Relaxed surfaces of WSi2 (I4/mmm)

Miller indices refer to the conventional cell with roughly a = 3.2 Å, c = 7.8 Å. A slab's termination, or an adsorbate's site, needn't be the most stable one. Unless it was free, the lattice is the bulk crystal's, which may come from another functional.

A (110) slab (14 Si and 7 W atoms), relaxed in r2SCAN:
21
Lattice="4.5145 0 0 -2.2296 3.9255 0 0 0 28.3663" pbc="T T F"
Si 2.227 1.332 7.337
Si 0.058 2.594 7.337
W 0 0 7.488
Si 3.398 0.65 9.619
Si -1.113 3.276 9.619
W 1.142 1.963 9.672
W 0 0 11.922
Si 2.264 1.31 11.907
Si 0.021 2.616 11.907
Si 3.396 0.651 14.183
W 1.142 1.963 14.183
Si -1.111 3.274 14.183
W 0 0 16.445
Si 2.264 1.31 16.46
Si 0.021 2.616 16.46
Si 3.398 0.65 18.747
W 1.142 1.963 18.694
Si -1.113 3.276 18.747
W 0 0 20.878
Si 2.227 1.332 21.029
Si 0.058 2.594 21.029

A (101) slab (10 Si and 5 W atoms), relaxed in r2SCAN:
15
Lattice="3.2117 0 0 -1.6059 4.2193 0 0 0 28.6095" pbc="T T F"
Si 1.606 0.484 7.484
W 1.606 2.936 8.443
Si 0 1.161 9.312
Si 0 3.57 10.324
W 1.606 1.761 11.355
Si 1.606 4.175 12.322
Si 0 2.355 13.309
W 1.606 0.552 14.305
Si 1.606 2.968 15.301
Si 0 1.148 16.288
W 0 3.562 17.255
Si 1.606 1.753 18.286
Si 1.606 4.162 19.298
W 0 2.387 20.167
Si 1.606 0.621 21.126

A (001) slab (8 Si and 4 W atoms), relaxed in r2SCAN:
12
Lattice="3.2117 0 0 0 3.2117 0 0 0 29.0218" pbc="T T F"
Si 0 0 7.437
W 1.606 1.606 8.688
Si 0 0 9.955
Si 1.606 1.606 11.248
W 0 0 12.558
Si 1.606 1.606 13.842
Si 0 0 15.179
W 1.606 1.606 16.464
Si 0 0 17.774
Si 1.606 1.606 19.066
W 0 0 20.333
Si 1.606 1.606 21.585

A (103) slab (16 Si and 8 W atoms), relaxed in r2SCAN:
24
Lattice="3.2117 0 0 -1.6059 6.1994 0 0 0 28.9087" pbc="T T F"
Si 1.606 5.37 7.324
Si 0 3.157 7.417
W 1.606 1.197 7.49
Si 0 0.765 9.385
Si 1.606 2.816 9.391
W 0 4.876 9.372
Si 1.606 0.332 11.423
W 0 2.398 11.439
Si 1.606 4.458 11.398
Si 1.606 1.979 13.433
Si 0 4.055 13.449
W 1.606 6.115 13.439
Si 0 1.564 15.475
W 1.606 3.627 15.47
Si 0 5.687 15.46
W 1.606 1.144 17.469
Si 0 3.211 17.486
Si 1.606 5.284 17.511
Si 0 0.727 19.517
Si 1.606 2.778 19.523
W 0 4.866 19.537
W 0 2.345 21.419
Si 1.606 0.385 21.492
Si 1.606 4.372 21.585
